Relaxed structures from a DFT study of SiHCl3 adsorbed on hydroxylated wurtzite ZnO(10-10), with 3.0 terminal OH, 3.0 bridging OH and 3.0 H2O per nm²

They can include metastable forms and reference structures, such as a clean host or a free molecule. Learned potentials proposed many of the starting structures, and made any amorphous part.

A slab (Cl3H33O80SiZn64), relaxed in r2SCAN+rVV10 with the first 88 atoms held:
181
Lattice="12.9027 0 0 0 10.3924 0 0 0 35" pbc="T T F"
H 1.854 4.167 5.003
H 8.318 4.17 5.008
H 1.847 9.373 5
H 8.319 9.37 5.009
H 6.069 4.037 5.57
H 12.515 4.037 5.569
H 6.075 9.238 5.571
H 12.517 9.236 5.568
O 1.286 4.003 5.761
O 5.088 4.026 5.765
O 7.744 4.007 5.762
O 11.533 4.026 5.764
O 1.282 9.206 5.76
O 5.092 9.226 5.764
O 7.747 9.205 5.763
O 11.533 9.224 5.76
H 4.942 3.122 6.176
H 11.389 3.121 6.174
H 4.946 8.321 6.171
H 11.388 8.32 6.169
H 1.544 2.453 6.562
H 7.999 2.456 6.565
H 1.546 7.647 6.561
H 8.002 7.651 6.565
O 4.84 1.925 7.349
O 11.291 1.925 7.347
Zn 1.596 5.087 7.326
Zn 8.048 5.091 7.327
O 4.841 7.121 7.347
O 11.292 7.121 7.347
Zn 1.595 10.286 7.326
Zn 8.048 10.287 7.33
Zn 4.858 0.016 7.388
Zn 11.307 0.016 7.384
O 1.598 1.899 7.387
O 8.049 1.902 7.389
Zn 4.857 5.213 7.388
Zn 11.308 5.212 7.388
O 1.599 7.095 7.386
O 8.051 7.097 7.39
Zn 3.285 2.573 8.286
Zn 6.37 2.577 8.334
Zn 9.738 2.574 8.288
Zn 12.822 2.575 8.333
O 3.223 4.545 8.29
O 9.675 4.546 8.292
Zn 3.287 7.769 8.285
Zn 6.372 7.772 8.333
Zn 9.739 7.77 8.288
Zn 12.823 7.772 8.332
O 3.223 9.742 8.289
O 9.676 9.742 8.292
O 0.008 4.541 8.365
O 6.46 4.542 8.366
O 0.007 9.737 8.365
O 6.46 9.737 8.367
O 3.217 1.942 10.145
O 9.669 1.943 10.146
O 3.217 7.139 10.144
O 9.669 7.139 10.147
O 0 1.941 10.18
O 6.451 1.942 10.181
Zn 0.002 5.164 10.217
Zn 3.221 5.161 10.169
Zn 6.453 5.164 10.218
Zn 9.673 5.161 10.171
O 0 7.138 10.18
O 6.451 7.138 10.181
Zn 0.001 10.359 10.217
Zn 3.221 10.357 10.169
Zn 6.452 10.36 10.218
Zn 9.673 10.357 10.171
Zn 1.617 2.58 11.08
Zn 4.825 2.575 11.082
Zn 8.068 2.58 11.08
Zn 11.278 2.576 11.082
O 1.624 4.546 11.136
O 4.824 4.545 11.131
O 8.075 4.546 11.136
O 11.277 4.545 11.132
Zn 1.617 7.777 11.079
Zn 4.826 7.771 11.081
Zn 8.068 7.777 11.08
Zn 11.279 7.772 11.082
O 1.623 9.742 11.136
O 4.824 9.74 11.131
O 8.075 9.743 11.136
O 11.276 9.74 11.132
O 1.607 1.948 12.938
O 8.046 1.945 12.944
O 11.28 1.952 12.946
O 11.271 7.154 12.95
O 4.858 1.96 12.961
Zn 1.608 5.204 12.978
Zn 4.856 5.192 12.981
Zn 8.057 5.206 12.987
Zn 11.274 5.184 12.981
O 1.623 7.173 12.961
O 4.853 7.165 12.965
O 8.022 7.176 12.966
Zn 1.629 10.374 12.99
Zn 4.861 10.378 12.99
Zn 8.041 10.366 13.005
Zn 11.281 10.375 12.981
Zn 3.22 2.595 13.838
Zn 6.472 2.596 13.916
Zn 9.657 2.583 13.871
Zn 12.896 2.57 13.869
O 0 4.542 13.88
O 3.223 4.563 13.88
O 6.459 4.572 13.935
O 9.663 4.554 13.9
Zn 3.243 7.776 13.91
Zn 9.651 7.77 13.9
Zn 12.89 7.779 13.875
O 9.669 9.743 13.899
O 0.008 9.753 13.903
O 3.245 9.753 13.927
Zn 6.436 7.763 13.989
O 6.438 9.753 14.001
O 0.004 1.935 15.739
O 3.172 1.926 15.682
O 9.674 1.944 15.707
Zn 3.304 5.234 15.712
Zn 12.816 5.176 15.732
O 9.629 7.148 15.742
O 12.866 7.14 15.727
Zn 9.774 10.38 15.745
O 6.488 1.96 15.786
Zn 6.401 5.204 15.809
Zn 9.732 5.185 15.759
O 3.275 7.204 15.779
Zn 3.263 10.364 15.764
Zn 12.823 10.364 15.759
O 6.405 7.184 15.88
Zn 6.433 10.383 15.857
Zn 1.617 2.545 16.642
Zn 4.816 2.616 16.579
Zn 11.273 2.624 16.643
O 1.622 4.517 16.613
O 4.818 4.505 16.649
O 1.594 9.639 16.635
O 8.064 4.486 16.691
O 11.29 4.521 16.694
Zn 1.593 7.613 16.709
Zn 11.256 7.801 16.69
O 8.132 9.684 16.683
O 11.301 9.716 16.729
Zn 8.105 2.478 16.823
Zn 8.053 7.669 16.877
O 4.78 9.829 16.898
Zn 4.835 7.737 16.993
H 8.163 5.039 17.522
H 1.584 5.075 17.455
H 8.186 10.155 17.543
H 1.768 9.842 17.576
H 11.316 0.512 17.849
H 4.474 5.5 17.907
H 11.279 5.721 17.902
H 6.415 0.685 18.05
O 4.227 1.644 18.217
O 11.289 1.424 18.287
O 1.651 6.475 18.257
O 8.525 6.481 18.328
O 11.125 6.62 18.31
O 8.739 1.563 18.38
O 4.283 6.363 18.375
Si 5.112 0.127 18.523
O 1.227 1.895 18.532
H 3.3 6.403 18.531
H 10.134 6.593 18.506
H 10.301 1.506 18.552
H 0.297 1.666 18.728
H 1.817 1.239 18.946
H 4.305 2.151 19.039
H 1.027 6.654 18.967
Cl 6.214 8.559 18.998
H 8.014 6.649 19.126
H 8.176 1.591 19.162
Cl 3.121 9.598 19.26
Cl 5.542 0.839 20.563

A slab (Cl3H33O80SiZn64), relaxed in r2SCAN+rVV10 with the first 88 atoms held:
181
Lattice="12.9027 0 0 0 10.3924 0 0 0 35" pbc="T T F"
H 1.854 4.167 5.003
H 8.318 4.17 5.008
H 1.847 9.373 5
H 8.319 9.37 5.009
H 6.069 4.037 5.57
H 12.515 4.037 5.569
H 6.075 9.238 5.571
H 12.517 9.236 5.568
O 1.286 4.003 5.761
O 5.088 4.026 5.765
O 7.744 4.007 5.762
O 11.533 4.026 5.764
O 1.282 9.206 5.76
O 5.092 9.226 5.764
O 7.747 9.205 5.763
O 11.533 9.224 5.76
H 4.942 3.122 6.176
H 11.389 3.121 6.174
H 4.946 8.321 6.171
H 11.388 8.32 6.169
H 1.544 2.453 6.562
H 7.999 2.456 6.565
H 1.546 7.647 6.561
H 8.002 7.651 6.565
O 4.84 1.925 7.349
O 11.291 1.925 7.347
Zn 1.596 5.087 7.326
Zn 8.048 5.091 7.327
O 4.841 7.121 7.347
O 11.292 7.121 7.347
Zn 1.595 10.286 7.326
Zn 8.048 10.287 7.33
Zn 4.858 0.016 7.388
Zn 11.307 0.016 7.384
O 1.598 1.899 7.387
O 8.049 1.902 7.389
Zn 4.857 5.213 7.388
Zn 11.308 5.212 7.388
O 1.599 7.095 7.386
O 8.051 7.097 7.39
Zn 3.285 2.573 8.286
Zn 6.37 2.577 8.334
Zn 9.738 2.574 8.288
Zn 12.822 2.575 8.333
O 3.223 4.545 8.29
O 9.675 4.546 8.292
Zn 3.287 7.769 8.285
Zn 6.372 7.772 8.333
Zn 9.739 7.77 8.288
Zn 12.823 7.772 8.332
O 3.223 9.742 8.289
O 9.676 9.742 8.292
O 0.008 4.541 8.365
O 6.46 4.542 8.366
O 0.007 9.737 8.365
O 6.46 9.737 8.367
O 3.217 1.942 10.145
O 9.669 1.943 10.146
O 3.217 7.139 10.144
O 9.669 7.139 10.147
O 0 1.941 10.18
O 6.451 1.942 10.181
Zn 0.002 5.164 10.217
Zn 3.221 5.161 10.169
Zn 6.453 5.164 10.218
Zn 9.673 5.161 10.171
O 0 7.138 10.18
O 6.451 7.138 10.181
Zn 0.001 10.359 10.217
Zn 3.221 10.357 10.169
Zn 6.452 10.36 10.218
Zn 9.673 10.357 10.171
Zn 1.617 2.58 11.08
Zn 4.825 2.575 11.082
Zn 8.068 2.58 11.08
Zn 11.278 2.576 11.082
O 1.624 4.546 11.136
O 4.824 4.545 11.131
O 8.075 4.546 11.136
O 11.277 4.545 11.132
Zn 1.617 7.777 11.079
Zn 4.826 7.771 11.081
Zn 8.068 7.777 11.08
Zn 11.279 7.772 11.082
O 1.623 9.742 11.136
O 4.824 9.74 11.131
O 8.075 9.743 11.136
O 11.276 9.74 11.132
O 1.595 1.965 12.949
O 1.591 7.156 12.94
Zn 1.608 0 12.983
O 4.84 1.958 12.951
O 8.063 1.963 12.954
O 11.285 1.957 12.954
Zn 1.597 5.19 12.983
Zn 4.839 5.185 12.978
Zn 8.076 5.193 12.99
Zn 11.277 5.187 12.99
O 4.846 7.156 12.951
O 8.08 7.162 12.966
O 11.271 7.16 12.975
Zn 4.841 10.381 12.98
Zn 8.079 10.382 12.995
Zn 11.278 10.373 12.989
Zn 3.209 7.789 13.847
Zn 3.216 2.577 13.874
Zn 6.45 2.581 13.897
Zn 9.675 2.607 13.88
Zn 12.895 2.572 13.913
O 3.216 4.548 13.876
O 12.895 4.549 13.914
O 6.459 4.558 13.906
Zn 6.461 7.78 13.89
Zn 12.897 7.788 13.903
O 9.674 9.725 13.925
O 0.003 9.763 13.913
O 3.22 9.758 13.897
O 6.457 9.754 13.91
O 9.67 4.586 13.967
Zn 9.672 7.751 13.967
Zn 3.29 0.005 15.746
O 3.208 1.968 15.723
O 9.691 1.961 15.713
Zn 3.277 5.18 15.713
O 3.202 7.141 15.682
Zn 6.359 0.003 15.763
O 0.003 1.973 15.79
O 6.421 1.968 15.769
Zn 6.386 5.188 15.755
Zn 9.743 5.185 15.844
Zn 12.841 5.188 15.761
O 0.009 7.156 15.757
O 6.473 7.157 15.764
Zn 9.782 10.39 15.764
Zn 12.858 10.391 15.775
O 9.645 7.156 15.883
Zn 4.8 7.829 16.604
Zn 8.068 2.43 16.719
Zn 4.812 2.634 16.715
Zn 11.28 2.619 16.725
O 1.617 4.518 16.686
O 4.824 4.545 16.69
O 8.04 4.463 16.688
O 1.627 9.696 16.687
O 4.824 9.726 16.709
O 11.32 9.737 16.715
O 8.056 9.784 16.661
Zn 1.621 2.511 16.77
O 11.309 4.538 16.764
Zn 1.622 7.684 16.752
Zn 8.038 7.811 16.782
Zn 11.315 7.837 16.773
H 1.704 5.085 17.499
H 1.672 10.246 17.514
H 8.116 10.296 17.515
H 7.903 4.639 17.642
H 4.736 5.657 17.765
H 4.731 0.541 17.927
H 11.549 5.642 17.883
H 11.199 0.539 17.953
O 4.667 6.578 18.217
O 1.927 1.413 18.319
O 4.574 1.446 18.317
O 8.41 1.434 18.314
O 11.036 1.447 18.335
O 11.79 6.548 18.284
O 2.063 6.623 18.3
H 10.044 1.45 18.515
H 3.591 1.451 18.513
H 3.7 6.635 18.501
H 6.319 6.814 18.585
O 7.26 7.12 18.55
H 1.451 6.724 19.035
H 11.165 6.753 18.997
H 1.369 1.571 19.085
H 7.897 1.674 19.092
Cl 9.575 8.367 19.274
H 9.47 5.697 19.36
Cl 7.113 4.561 19.718
Si 8.276 6.478 19.717
Cl 7.93 6.981 21.657

A slab (Cl3H33O80SiZn64), relaxed in r2SCAN+rVV10 with the first 88 atoms held:
181
Lattice="12.9027 0 0 0 10.3924 0 0 0 35" pbc="T T F"
H 1.854 4.167 5.003
H 8.318 4.17 5.008
H 1.847 9.373 5
H 8.319 9.37 5.009
H 6.069 4.037 5.57
H 12.515 4.037 5.569
H 6.075 9.238 5.571
H 12.517 9.236 5.568
O 1.286 4.003 5.761
O 5.088 4.026 5.765
O 7.744 4.007 5.762
O 11.533 4.026 5.764
O 1.282 9.206 5.76
O 5.092 9.226 5.764
O 7.747 9.205 5.763
O 11.533 9.224 5.76
H 4.942 3.122 6.176
H 11.389 3.121 6.174
H 4.946 8.321 6.171
H 11.388 8.32 6.169
H 1.544 2.453 6.562
H 7.999 2.456 6.565
H 1.546 7.647 6.561
H 8.002 7.651 6.565
O 4.84 1.925 7.349
O 11.291 1.925 7.347
Zn 1.596 5.087 7.326
Zn 8.048 5.091 7.327
O 4.841 7.121 7.347
O 11.292 7.121 7.347
Zn 1.595 10.286 7.326
Zn 8.048 10.287 7.33
Zn 4.858 0.016 7.388
Zn 11.307 0.016 7.384
O 1.598 1.899 7.387
O 8.049 1.902 7.389
Zn 4.857 5.213 7.388
Zn 11.308 5.212 7.388
O 1.599 7.095 7.386
O 8.051 7.097 7.39
Zn 3.285 2.573 8.286
Zn 6.37 2.577 8.334
Zn 9.738 2.574 8.288
Zn 12.822 2.575 8.333
O 3.223 4.545 8.29
O 9.675 4.546 8.292
Zn 3.287 7.769 8.285
Zn 6.372 7.772 8.333
Zn 9.739 7.77 8.288
Zn 12.823 7.772 8.332
O 3.223 9.742 8.289
O 9.676 9.742 8.292
O 0.008 4.541 8.365
O 6.46 4.542 8.366
O 0.007 9.737 8.365
O 6.46 9.737 8.367
O 3.217 1.942 10.145
O 9.669 1.943 10.146
O 3.217 7.139 10.144
O 9.669 7.139 10.147
O 0 1.941 10.18
O 6.451 1.942 10.181
Zn 0.002 5.164 10.217
Zn 3.221 5.161 10.169
Zn 6.453 5.164 10.218
Zn 9.673 5.161 10.171
O 0 7.138 10.18
O 6.451 7.138 10.181
Zn 0.001 10.359 10.217
Zn 3.221 10.357 10.169
Zn 6.452 10.36 10.218
Zn 9.673 10.357 10.171
Zn 1.617 2.58 11.08
Zn 4.825 2.575 11.082
Zn 8.068 2.58 11.08
Zn 11.278 2.576 11.082
O 1.624 4.546 11.136
O 4.824 4.545 11.131
O 8.075 4.546 11.136
O 11.277 4.545 11.132
Zn 1.617 7.777 11.079
Zn 4.826 7.771 11.081
Zn 8.068 7.777 11.08
Zn 11.279 7.772 11.082
O 1.623 9.742 11.136
O 4.824 9.74 11.131
O 8.075 9.743 11.136
O 11.276 9.74 11.132
O 1.6 1.962 12.951
O 4.842 1.959 12.957
O 8.046 1.962 12.951
O 11.295 1.96 12.957
Zn 1.611 5.191 12.988
Zn 4.841 5.183 12.984
Zn 8.055 5.192 12.987
Zn 11.293 5.184 12.983
O 1.599 7.16 12.952
O 4.842 7.156 12.957
O 8.047 7.16 12.953
O 11.295 7.157 12.957
Zn 1.61 10.386 12.989
Zn 4.84 10.378 12.985
Zn 8.057 10.386 12.989
Zn 11.293 10.38 12.984
Zn 0.001 2.58 13.914
Zn 3.217 2.581 13.88
Zn 6.448 2.579 13.918
Zn 9.666 2.583 13.87
O 0.004 4.557 13.922
O 3.222 4.554 13.902
O 6.453 4.557 13.93
O 9.67 4.555 13.895
Zn -0.001 7.778 13.915
Zn 3.217 7.779 13.88
Zn 6.448 7.776 13.919
Zn 9.668 7.781 13.873
O 0.003 9.756 13.929
O 3.221 9.752 13.906
O 6.453 9.753 13.929
O 9.673 9.754 13.902
O 3.208 1.958 15.727
O 9.656 1.958 15.717
Zn 3.301 5.189 15.748
Zn 9.739 5.197 15.736
O 3.208 7.154 15.727
O 9.661 7.16 15.722
Zn 9.749 10.385 15.749
O 6.447 1.963 15.796
O 12.901 1.966 15.793
Zn 6.383 5.186 15.79
Zn 12.842 5.191 15.777
O 6.447 7.159 15.797
O 12.899 7.163 15.791
Zn 3.299 10.385 15.754
Zn 6.383 10.382 15.789
Zn 12.839 10.384 15.789
Zn 4.814 2.629 16.703
Zn 11.26 2.634 16.674
O 1.618 4.513 16.689
O 4.832 4.538 16.733
O 8.072 4.514 16.695
O 11.279 4.544 16.709
Zn 4.813 7.825 16.704
Zn 11.268 7.835 16.696
O 1.619 9.707 16.699
O 4.833 9.734 16.734
O 8.07 9.709 16.693
O 11.285 9.743 16.735
Zn 1.621 2.508 16.771
Zn 8.072 2.509 16.764
Zn 1.619 7.701 16.77
Zn 8.072 7.704 16.766
H 1.674 5.082 17.507
H 8.128 5.069 17.519
H 1.672 10.264 17.522
H 8.123 10.265 17.516
H 11.17 5.725 17.843
H 4.736 0.541 17.917
H 11.195 0.553 17.908
H 4.731 5.733 17.912
O 1.936 1.418 18.327
O 4.587 1.445 18.324
O 8.394 1.415 18.32
O 11.039 1.46 18.31
O 1.921 6.593 18.318
O 4.582 6.636 18.323
O 8.394 6.617 18.324
O 11.051 6.617 18.295
H 3.603 1.454 18.514
H 10.053 1.465 18.503
H 3.601 6.641 18.517
H 10.073 6.636 18.51
H 12.712 3.895 18.852
H 1.388 1.569 19.103
H 7.844 1.584 19.089
H 1.351 6.727 19.081
H 7.833 6.777 19.088
Si 12.209 3.902 20.23
Cl 10.18 3.964 20.258
Cl 12.869 2.238 21.201
Cl 0.042 5.535 21.199

A slab (Cl3H33O80SiZn64), relaxed in r2SCAN+rVV10 with the first 88 atoms held:
181
Lattice="12.9027 0 0 0 10.3924 0 0 0 35" pbc="T T F"
H 1.854 4.167 5.003
H 8.318 4.17 5.008
H 1.847 9.373 5
H 8.319 9.37 5.009
H 6.069 4.037 5.57
H 12.515 4.037 5.569
H 6.075 9.238 5.571
H 12.517 9.236 5.568
O 1.286 4.003 5.761
O 5.088 4.026 5.765
O 7.744 4.007 5.762
O 11.533 4.026 5.764
O 1.282 9.206 5.76
O 5.092 9.226 5.764
O 7.747 9.205 5.763
O 11.533 9.224 5.76
H 4.942 3.122 6.176
H 11.389 3.121 6.174
H 4.946 8.321 6.171
H 11.388 8.32 6.169
H 1.544 2.453 6.562
H 7.999 2.456 6.565
H 1.546 7.647 6.561
H 8.002 7.651 6.565
O 4.84 1.925 7.349
O 11.291 1.925 7.347
Zn 1.596 5.087 7.326
Zn 8.048 5.091 7.327
O 4.841 7.121 7.347
O 11.292 7.121 7.347
Zn 1.595 10.286 7.326
Zn 8.048 10.287 7.33
Zn 4.858 0.016 7.388
Zn 11.307 0.016 7.384
O 1.598 1.899 7.387
O 8.049 1.902 7.389
Zn 4.857 5.213 7.388
Zn 11.308 5.212 7.388
O 1.599 7.095 7.386
O 8.051 7.097 7.39
Zn 3.285 2.573 8.286
Zn 6.37 2.577 8.334
Zn 9.738 2.574 8.288
Zn 12.822 2.575 8.333
O 3.223 4.545 8.29
O 9.675 4.546 8.292
Zn 3.287 7.769 8.285
Zn 6.372 7.772 8.333
Zn 9.739 7.77 8.288
Zn 12.823 7.772 8.332
O 3.223 9.742 8.289
O 9.676 9.742 8.292
O 0.008 4.541 8.365
O 6.46 4.542 8.366
O 0.007 9.737 8.365
O 6.46 9.737 8.367
O 3.217 1.942 10.145
O 9.669 1.943 10.146
O 3.217 7.139 10.144
O 9.669 7.139 10.147
O 0 1.941 10.18
O 6.451 1.942 10.181
Zn 0.002 5.164 10.217
Zn 3.221 5.161 10.169
Zn 6.453 5.164 10.218
Zn 9.673 5.161 10.171
O 0 7.138 10.18
O 6.451 7.138 10.181
Zn 0.001 10.359 10.217
Zn 3.221 10.357 10.169
Zn 6.452 10.36 10.218
Zn 9.673 10.357 10.171
Zn 1.617 2.58 11.08
Zn 4.825 2.575 11.082
Zn 8.068 2.58 11.08
Zn 11.278 2.576 11.082
O 1.624 4.546 11.136
O 4.824 4.545 11.131
O 8.075 4.546 11.136
O 11.277 4.545 11.132
Zn 1.617 7.777 11.079
Zn 4.826 7.771 11.081
Zn 8.068 7.777 11.08
Zn 11.279 7.772 11.082
O 1.623 9.742 11.136
O 4.824 9.74 11.131
O 8.075 9.743 11.136
O 11.276 9.74 11.132
O 1.593 1.963 12.952
O 4.837 1.957 12.952
O 8.055 1.964 12.954
O 11.292 1.965 12.956
Zn 1.598 5.193 12.983
Zn 4.838 5.185 12.979
Zn 8.07 5.194 12.988
Zn 11.286 5.185 12.989
O 1.607 7.161 12.952
O 4.848 7.156 12.959
O 8.06 7.162 12.959
O 11.297 7.158 12.962
Zn 1.611 10.388 12.988
Zn 4.836 10.378 12.981
Zn 8.064 10.384 12.992
Zn 11.296 10.383 12.982
Zn 3.214 2.574 13.88
Zn 6.445 2.579 13.903
Zn 9.671 2.601 13.874
Zn 12.898 2.58 13.921
O 3.214 4.547 13.879
O 6.457 4.557 13.91
O 9.671 4.576 13.936
O 12.9 4.558 13.927
Zn 0.007 7.784 13.911
Zn 3.224 7.784 13.882
Zn 6.455 7.774 13.919
Zn 9.676 7.773 13.897
O 6.449 9.748 13.912
O 9.681 9.745 13.894
O 0.005 9.761 13.928
O 3.22 9.754 13.907
Zn 9.777 0.019 15.73
O 3.206 1.952 15.727
O 9.678 1.983 15.719
Zn 3.267 5.192 15.71
O 3.236 7.156 15.73
Zn 12.849 0.004 15.787
O 6.419 1.966 15.776
O 12.893 1.977 15.801
Zn 6.383 5.181 15.759
Zn 9.746 5.193 15.799
Zn 12.838 5.19 15.782
O 6.482 7.148 15.804
O 0.021 7.16 15.782
O 9.668 7.157 15.765
Zn 3.301 10.378 15.759
Zn 6.355 10.386 15.768
O 8.073 9.774 16.598
Zn 8.057 2.449 16.739
Zn 4.808 2.627 16.717
Zn 11.266 2.643 16.728
O 1.618 4.514 16.689
O 4.812 4.538 16.677
O 8.055 4.48 16.681
Zn 4.844 7.805 16.728
Zn 8.083 7.778 16.746
Zn 11.296 7.846 16.689
O 1.62 9.703 16.7
O 4.831 9.712 16.736
O 11.295 9.747 16.722
Zn 1.621 2.508 16.768
O 11.295 4.559 16.762
Zn 1.641 7.696 16.771
H 1.687 5.081 17.507
H 1.67 10.26 17.523
H 8.122 10.287 17.455
H 7.96 4.774 17.604
H 4.702 5.615 17.746
H 4.734 0.534 17.929
H 11.178 0.545 17.921
H 11.301 5.723 17.893
O 1.924 1.419 18.327
O 4.577 1.44 18.323
O 8.371 1.372 18.294
O 11.022 1.446 18.329
O 4.652 6.496 18.283
O 1.98 6.598 18.319
O 11.325 6.643 18.32
H 3.595 1.446 18.52
H 10.036 1.446 18.517
H 3.686 6.555 18.533
H 10.471 6.748 18.782
Cl 8.284 7.375 18.93
H 7.812 1.499 19.067
H 1.357 1.58 19.086
H 1.384 6.733 19.061
O 6.681 4.607 19.229
H 6.177 5.437 19.163
Cl 9.566 4.144 19.934
Si 7.62 4.372 20.532
Cl 7.064 2.592 21.367
H 7.525 5.434 21.539

A slab (Cl3H33O80SiZn64), relaxed in r2SCAN+rVV10 with the first 88 atoms held:
181
Lattice="12.9027 0 0 0 10.3924 0 0 0 35" pbc="T T F"
H 1.854 4.167 5.003
H 8.318 4.17 5.008
H 1.847 9.373 5
H 8.319 9.37 5.009
H 6.069 4.037 5.57
H 12.515 4.037 5.569
H 6.075 9.238 5.571
H 12.517 9.236 5.568
O 1.286 4.003 5.761
O 5.088 4.026 5.765
O 7.744 4.007 5.762
O 11.533 4.026 5.764
O 1.282 9.206 5.76
O 5.092 9.226 5.764
O 7.747 9.205 5.763
O 11.533 9.224 5.76
H 4.942 3.122 6.176
H 11.389 3.121 6.174
H 4.946 8.321 6.171
H 11.388 8.32 6.169
H 1.544 2.453 6.562
H 7.999 2.456 6.565
H 1.546 7.647 6.561
H 8.002 7.651 6.565
O 4.84 1.925 7.349
O 11.291 1.925 7.347
Zn 1.596 5.087 7.326
Zn 8.048 5.091 7.327
O 4.841 7.121 7.347
O 11.292 7.121 7.347
Zn 1.595 10.286 7.326
Zn 8.048 10.287 7.33
Zn 4.858 0.016 7.388
Zn 11.307 0.016 7.384
O 1.598 1.899 7.387
O 8.049 1.902 7.389
Zn 4.857 5.213 7.388
Zn 11.308 5.212 7.388
O 1.599 7.095 7.386
O 8.051 7.097 7.39
Zn 3.285 2.573 8.286
Zn 6.37 2.577 8.334
Zn 9.738 2.574 8.288
Zn 12.822 2.575 8.333
O 3.223 4.545 8.29
O 9.675 4.546 8.292
Zn 3.287 7.769 8.285
Zn 6.372 7.772 8.333
Zn 9.739 7.77 8.288
Zn 12.823 7.772 8.332
O 3.223 9.742 8.289
O 9.676 9.742 8.292
O 0.008 4.541 8.365
O 6.46 4.542 8.366
O 0.007 9.737 8.365
O 6.46 9.737 8.367
O 3.217 1.942 10.145
O 9.669 1.943 10.146
O 3.217 7.139 10.144
O 9.669 7.139 10.147
O 0 1.941 10.18
O 6.451 1.942 10.181
Zn 0.002 5.164 10.217
Zn 3.221 5.161 10.169
Zn 6.453 5.164 10.218
Zn 9.673 5.161 10.171
O 0 7.138 10.18
O 6.451 7.138 10.181
Zn 0.001 10.359 10.217
Zn 3.221 10.357 10.169
Zn 6.452 10.36 10.218
Zn 9.673 10.357 10.171
Zn 1.617 2.58 11.08
Zn 4.825 2.575 11.082
Zn 8.068 2.58 11.08
Zn 11.278 2.576 11.082
O 1.624 4.546 11.136
O 4.824 4.545 11.131
O 8.075 4.546 11.136
O 11.277 4.545 11.132
Zn 1.617 7.777 11.079
Zn 4.826 7.771 11.081
Zn 8.068 7.777 11.08
Zn 11.279 7.772 11.082
O 1.623 9.742 11.136
O 4.824 9.74 11.131
O 8.075 9.743 11.136
O 11.276 9.74 11.132
O 1.592 1.962 12.949
O 8.056 7.155 12.947
Zn 8.075 0.003 12.983
O 4.839 1.963 12.959
O 8.052 1.972 12.951
O 11.289 1.958 12.955
Zn 1.603 5.195 12.981
Zn 4.846 5.197 12.977
Zn 8.057 5.189 12.989
Zn 11.281 5.186 12.981
O 1.621 7.162 12.968
O 4.837 7.164 12.964
O 11.301 7.158 12.958
Zn 1.597 10.384 12.985
Zn 4.834 10.378 12.985
Zn 11.292 10.377 12.988
Zn 3.208 2.586 13.864
Zn 6.452 2.582 13.908
Zn 9.671 2.582 13.888
Zn 12.894 2.571 13.922
O 12.901 4.55 13.904
O 3.229 4.564 13.903
O 6.441 4.562 13.944
O 9.666 4.556 13.906
Zn 0.006 7.777 13.92
Zn 3.23 7.776 13.929
Zn 6.457 7.796 13.901
Zn 9.671 7.779 13.883
O 3.209 9.743 13.889
O 0.001 9.753 13.93
O 6.463 9.77 13.901
O 9.675 9.752 13.907
O 3.18 1.971 15.712
O 9.651 1.953 15.73
Zn 3.205 5.22 15.718
O 9.668 7.154 15.725
Zn 3.252 10.384 15.729
O 12.889 1.943 15.791
O 6.463 1.984 15.788
Zn 6.469 5.248 15.771
Zn 9.748 5.193 15.757
Zn 12.801 5.192 15.752
O 0.022 7.157 15.792
O 3.264 7.16 15.813
O 6.464 7.183 15.763
Zn 6.418 10.386 15.763
Zn 9.752 10.38 15.761
Zn 12.834 10.362 15.8
O 1.589 4.49 16.636
O 4.826 9.797 16.639
Zn 4.808 2.474 16.683
Zn 11.261 2.615 16.706
O 4.83 4.484 16.666
O 8.066 4.518 16.709
O 11.282 4.524 16.722
Zn 11.278 7.813 16.701
O 1.614 9.675 16.715
O 8.072 9.703 16.696
O 11.283 9.721 16.737
Zn 1.597 2.499 16.783
Zn 8.079 2.519 16.795
Zn 1.639 7.675 16.834
Zn 8.074 7.699 16.801
Zn 4.87 7.879 16.782
H 1.56 5.048 17.466
H 8.157 5.11 17.522
H 1.662 10.243 17.534
H 8.112 10.261 17.521
H 4.708 4.79 17.586
H 4.7 0.483 17.912
H 11.178 0.534 17.933
H 11.22 5.723 17.912
O 1.91 1.381 18.311
O 4.544 1.388 18.324
O 8.371 1.404 18.328
O 11.023 1.44 18.328
O 1.691 6.469 18.346
O 8.459 6.559 18.301
O 11.088 6.626 18.324
H 3.556 1.402 18.51
H 10.04 1.445 18.524
H 10.106 6.633 18.535
H 2.84 5.48 18.94
Cl 5.286 7.263 18.874
H 0.972 6.601 18.972
H 7.79 6.665 18.988
H 1.425 1.587 19.115
H 7.801 1.564 19.086
O 3.415 4.66 19.067
Cl 6.211 3.918 19.817
Si 4.296 4.425 20.399
H 4.357 5.559 21.324
Cl 3.544 2.813 21.409
